Relaxed structures: Im-3m Na(110) on Pm-3m TiIr3(111)

8 cells of Na(110) on 4 of TiIr3(111), with [3-31] along [1-21]; the film is strained by +4.4% and −1.1% in the plane and −1.1% along its normal. The learned potential PET-MAD placed the film on the substrate, for up to three pairs of terminations. DFT then relaxed up to 6 Å on each side of the interface, with the rest of the substrate held and the rest of the film rigid, and the same atoms of each slab alone.

The interface (Ir72Na32Ti24), relaxed in r2SCAN+rVV10:
128
Lattice="0 9.408 0 -10.8634 0 0 0 0 35.84" pbc="T T F"
Ir -5.432 1.583 6.698
Ir -0.001 1.583 6.698
Ir -9.521 3.908 6.698
Ir -6.773 3.908 6.698
Ir -4.09 3.908 6.698
Ir -1.341 3.908 6.698
Ir -8.148 6.287 6.698
Ir -2.717 6.287 6.698
Ir -9.489 8.612 6.698
Ir -6.806 8.612 6.698
Ir -4.057 8.612 6.698
Ir -1.374 8.612 6.698
Ti -8.145 1.567 6.796
Ti -2.713 1.567 6.796
Ti -10.861 6.271 6.796
Ti -5.429 6.271 6.796
Ti -5.437 3.139 8.813
Ti -0.005 3.139 8.813
Ti -8.153 7.843 8.813
Ti -2.721 7.843 8.813
Ir -9.508 0.784 8.87
Ir -6.787 0.782 8.87
Ir -4.076 0.784 8.87
Ir -1.355 0.782 8.87
Ir -8.146 3.139 8.869
Ir -2.715 3.139 8.869
Ir -9.502 5.486 8.87
Ir -6.792 5.488 8.87
Ir -4.071 5.486 8.87
Ir -1.36 5.488 8.87
Ir -10.862 7.843 8.869
Ir -5.431 7.843 8.869
Ir -8.148 0 11.088
Ti -5.432 0 11.088
Ir -2.716 0 11.088
Ti 0 0 11.088
Ir -9.505 2.352 11.088
Ir -6.79 2.352 11.088
Ir -4.074 2.352 11.088
Ir -1.358 2.352 11.088
Ti -8.148 4.704 11.088
Ir -5.432 4.704 11.088
Ti -2.716 4.704 11.088
Ir 0 4.704 11.088
Ir -9.505 7.056 11.088
Ir -6.79 7.056 11.088
Ir -4.074 7.056 11.088
Ir -1.358 7.056 11.088
Ir -10.859 1.568 13.312
Ti -8.146 1.562 13.277
Ir -5.434 1.563 13.311
Ti -2.717 1.567 13.277
Ir -9.509 3.919 13.312
Ir -6.79 3.916 13.31
Ir -4.073 3.919 13.313
Ir -1.355 3.916 13.315
Ir -8.149 6.269 13.31
Ti -5.429 6.27 13.281
Ir -2.713 6.268 13.31
Ti -0.001 6.269 13.281
Ir -9.502 8.624 13.311
Ir -6.787 8.619 13.316
Ir -4.073 8.622 13.313
Ir -1.355 8.624 13.309
Ir -9.498 0.78 15.527
Ir -6.79 0.772 15.531
Ir -4.073 0.777 15.524
Ir -1.357 0.783 15.51
Ir -8.151 3.125 15.514
Ti -5.425 3.131 15.521
Ir -2.716 3.131 15.524
Ir -9.506 5.481 15.52
Ir -6.787 5.487 15.51
Ir -4.069 5.484 15.528
Ir -1.357 5.476 15.527
Ir -10.854 7.836 15.514
Ti -8.147 7.835 15.532
Ir -5.427 7.837 15.534
Ti -2.716 7.826 15.514
Ti -10.859 3.132 15.567
Ti -0.017 0.012 17.571
Ti -8.141 4.657 17.56
Ti -2.704 4.672 17.609
Ti -5.431 9.398 17.611
Ir -1.341 2.342 17.709
Ir -9.519 2.353 17.743
Ir -6.728 2.376 17.676
Ir -4.099 2.36 17.717
Ir -10.855 4.673 17.723
Ir -5.439 4.685 17.673
Ir -6.849 7.048 17.699
Ir -9.477 7.065 17.718
Ir -4.024 7.051 17.736
Ir -1.37 7.069 17.672
Ir -2.713 9.329 17.659
Ir -8.145 9.355 17.716
Na -2.974 0.991 20.239
Na -7.627 1.66 20.242
Na -0.231 3.103 20.324
Na -4.838 3.878 20.349
Na -5.635 7.437 20.3
Na -8.72 5.577 20.361
Na -2.003 6.594 20.387
Na -9.864 8.667 20.356
Na -1.102 0.106 23.349
Na -5.205 1.265 23.314
Na -2.489 3.65 23.34
Na -9.258 2.454 23.434
Na -6.582 4.816 23.399
Na -10.642 5.998 23.427
Na -7.878 8.305 23.386
Na -3.838 7.156 23.476
Na -3.148 0.717 26.312
Na -7.222 1.893 26.312
Na -0.432 3.069 26.312
Na -4.506 4.245 26.312
Na -8.58 5.421 26.312
Na -1.79 6.597 26.312
Na -5.864 7.773 26.312
Na -9.938 8.949 26.312
Na -1.111 0.133 29.235
Na -5.185 1.309 29.235
Na -9.259 2.485 29.235
Na -2.469 3.661 29.235
Na -6.543 4.837 29.235
Na -10.616 6.013 29.235
Na -3.827 7.189 29.235
Na -7.901 8.365 29.235

The strained slab of Im-3m Na(110) alone (Na32), relaxed in r2SCAN+rVV10:
32
Lattice="0 9.408 0 -10.8634 0 0 0 0 22.4" pbc="T T F"
Na -3.139 0.682 6.84
Na -7.243 1.849 6.84
Na -0.418 3.026 6.846
Na -4.519 4.191 6.844
Na -8.576 5.393 6.841
Na -1.812 6.545 6.847
Na -5.855 7.732 6.838
Na -9.954 8.889 6.839
Na -1.113 0.103 9.713
Na -5.186 1.285 9.714
Na -9.262 2.456 9.725
Na -2.469 3.63 9.713
Na -6.546 4.808 9.717
Na -10.622 5.984 9.714
Na -3.832 7.159 9.725
Na -7.901 8.335 9.711
Na -3.13 0.729 12.639
Na -7.204 1.905 12.639
Na -0.414 3.081 12.639
Na -4.488 4.257 12.639
Na -8.562 5.433 12.639
Na -1.772 6.609 12.639
Na -5.846 7.785 12.639
Na -9.92 8.961 12.639
Na -1.093 0.145 15.562
Na -5.167 1.321 15.562
Na -9.241 2.497 15.562
Na -2.451 3.673 15.562
Na -6.525 4.849 15.562
Na -10.599 6.025 15.562
Na -3.809 7.201 15.562
Na -7.883 8.377 15.562
